Relaxed surfaces of Ni2FeSbO6 (R3)

Miller indices refer to the conventional cell with roughly a = 5.1 Å, c = 13.9 Å. A slab's termination, or an adsorbate's site, needn't be the most stable one. Unless it was free, the lattice is the bulk crystal's, which may come from another functional.

A (0001) slab (6 Fe, 12 Ni, 36 O and 6 Sb atoms, net moment 30 μB), relaxed in r2SCAN+U with the first 20 atoms held:
60
Lattice="5.1257 0 0 0 8.878 0 0 0 27.5793" pbc="T T F"
Ni 0 2.959 11.772
Ni 2.563 7.398 11.772
O 1.513 0.008 12.66
O 4.362 1.306 12.66
O 1.813 3.125 12.66
O 4.076 4.447 12.66
O 1.799 5.745 12.66
O 4.376 7.564 12.66
Ni 2.563 1.48 13.568
Ni 0 5.919 13.568
Sb 0 0 13.993
Sb 2.563 4.439 13.993
O 3.399 0.097 14.951
O 0.948 1.447 14.951
O 3.342 2.895 14.951
O 0.836 4.536 14.951
O 3.511 5.886 14.951
O 0.779 7.334 14.951
Fe 0 2.959 15.807
Fe 2.563 7.398 15.807
Ni 0.019 8.858 7.644
Ni 2.601 4.439 7.65
O 1.838 0.065 8.072
O 4.221 1.552 8.099
O 1.735 2.848 8.092
O 4.419 4.422 8.119
O 1.624 5.953 8.094
O 4.295 7.245 8.071
Ni 0.031 2.945 9.089
Ni 2.581 7.393 9.051
Sb 2.586 1.479 9.2
Sb 0.023 5.913 9.227
O 0.859 1.592 10.293
O 3.489 2.894 10.336
O 0.774 4.385 10.325
O 3.451 5.988 10.323
O 0.924 7.342 10.333
O 3.341 8.856 10.325
Fe 2.582 4.433 11.143
Fe 5.119 8.871 11.14
Ni 2.562 1.478 16.271
Ni 5.112 5.922 16.389
O 1.547 2.906 17.346
O 4.36 4.255 17.274
O 1.8 6.088 17.278
O 4.068 7.406 17.296
O 4.266 1.607 17.388
O 1.812 8.822 17.41
Ni 2.555 4.45 18.343
Ni 5.107 8.85 18.379
Sb 5.106 2.996 18.646
Sb 2.559 7.346 18.636
Fe 2.553 1.434 19.017
O 0.768 1.472 19.565
O 3.401 3.024 19.566
O 0.924 4.36 19.616
O 3.279 5.864 19.64
O 0.899 7.51 19.617
O 3.468 8.785 19.596
Fe 5.116 5.932 20.041

A (01-12) slab (3 Fe, 6 Ni, 18 O and 3 Sb atoms, net moment 14.8 μB), relaxed in r2SCAN+U with the first 10 atoms held:
30
Lattice="5.1257 0 0 0 5.4965 0 0 0 24.1186" pbc="T T F"
O 3.342 1.295 10.881
O 4.362 4.005 10.986
Fe 0 2.051 11.287
Ni 2.563 4.864 11.328
O 0.948 0.515 12.101
O 1.513 3.306 12.079
Sb 0 4.425 12.804
Ni 2.563 1.757 12.855
O 4.376 2.594 13.194
O 3.399 5.285 13.238
O 0.789 3.551 7.234
O 1.741 0.811 7.297
Ni 0.059 1.79 7.65
Fe 2.313 4.415 7.636
O 4.075 0.206 8.275
O 3.496 2.91 8.308
Sb 2.58 1.308 9.021
Ni 5.095 4.141 9.064
O 1.803 4.972 9.521
O 0.843 2.148 9.55
O 0.786 4.405 14.634
O 1.778 1.608 14.693
Fe 2.584 5.154 15.024
Ni 5.077 2.477 15.086
O 4.065 0.935 15.935
O 3.524 3.626 15.918
Sb 2.423 2.035 16.489
Ni 0.088 4.833 16.51
O 1.785 0.233 16.947
O 0.833 2.997 16.972

A (10-17) slab (6 Fe, 12 Ni, 36 O and 6 Sb atoms, net moment 30 μB), relaxed in r2SCAN+U with the first 24 atoms held:
60
Lattice="5.1257 0 0 -2.5628 11.3461 0 0 0 26.02" pbc="T T F"
O 1.799 0.639 11.102
Fe 2.563 8.519 11.177
Ni 0 10.113 11.237
O 3.399 6.73 11.315
O 4.076 1.824 11.631
Ni 2.563 4.904 12.014
O 0.779 8.229 11.985
O 1.813 3.031 12.171
Sb 0 6.428 12.23
O -1.615 9.55 12.576
O -0.763 4.691 12.914
Fe 2.563 1.225 12.99
Ni 0 2.82 13.049
O 0.836 10.782 13.127
O 1.513 5.876 13.444
O 0.779 0.935 13.797
Ni 0 8.956 13.826
O -0.749 7.083 13.983
Sb 2.563 10.48 14.042
O 3.511 2.257 14.389
O 1.799 8.743 14.726
Fe 0 5.278 14.802
O 0.836 3.488 14.939
Ni 2.563 6.872 14.861
O -1.483 8.435 7.208
O 0.921 9.771 7.637
Ni 0.007 7.901 8.341
Sb 2.664 9.439 8.436
O -1.692 11.282 8.391
O -0.584 6.006 8.566
Fe 0.141 11.104 8.677
O 3.462 1.456 8.975
O 1.831 7.8 9.318
O 0.891 2.801 9.476
Fe 0.003 4.502 9.458
Ni 2.792 6.096 9.493
O -1.007 9.064 9.848
Ni 0.006 0.899 10.042
O 3.346 4.193 10.133
O 1.705 10.341 10.175
Sb 2.551 2.401 10.432
O 1 5.501 10.789
O -1.068 9.917 15.243
Ni 0.006 1.708 15.595
O 3.346 5.01 15.601
O 1.857 11.106 15.857
Sb 2.555 3.149 16.008
O 0.931 6.433 16.127
O 1.763 1.394 16.462
Ni -0.01 11.016 16.481
Fe 2.36 9.254 16.552
O -1.683 7.728 16.882
O 4.168 2.683 17.025
Ni 2.542 5.867 17.43
O 0.64 9.225 17.376
O 1.771 4.041 17.577
Sb 0.082 7.289 17.692
Ni -0.048 3.982 18.04
O -0.853 5.677 18.315
O 1.558 6.989 18.796

A (10-14) slab (4 Fe, 8 Ni, 24 O and 4 Sb atoms, net moment 20 μB), relaxed in r2SCAN+U with the first 18 atoms held:
40
Lattice="5.1257 0 0 0 7.5156 0 0 0 25.1786" pbc="T T F"
O 4.376 6.945 10.646
O 0.836 3.226 10.707
Ni 0 1.285 10.945
Fe 0 4.996 11.005
Ni 2.563 6.529 11.447
Sb 2.563 2.712 11.522
O 3.342 4.519 11.719
O 1.799 0.862 11.767
O 4.076 1.884 12.567
O 0.948 5.659 12.611
O 1.813 2.926 13.382
O 3.399 6.722 13.443
Fe 2.563 0.976 13.741
Ni 2.563 4.781 13.681
Ni 0 2.509 14.183
Sb 0 6.208 14.258
O 0.779 0.499 14.455
O 4.362 4.358 14.503
O 1.017 6.137 7.261
O 1.912 3.245 7.916
O 3.454 7.457 7.976
Ni 2.423 5.174 8.203
Fe 2.503 1.528 8.362
Sb 5.093 6.714 8.703
Ni 0.16 3.09 8.795
O 0.759 1.056 9.018
O 4.302 4.837 9.017
O 3.549 2.176 9.919
O 1.483 5.857 9.898
O 3.546 1.673 15.33
O 1.483 5.355 15.342
O 4.419 6.374 16.195
O 0.898 2.751 16.402
Fe 4.958 4.372 16.379
Ni 0.019 0.807 16.465
Ni 2.567 6.136 16.772
Sb 2.676 2.117 17.043
O 1.776 0.345 17.185
O 3.255 4.076 17.186
O 4.128 1.498 18.055
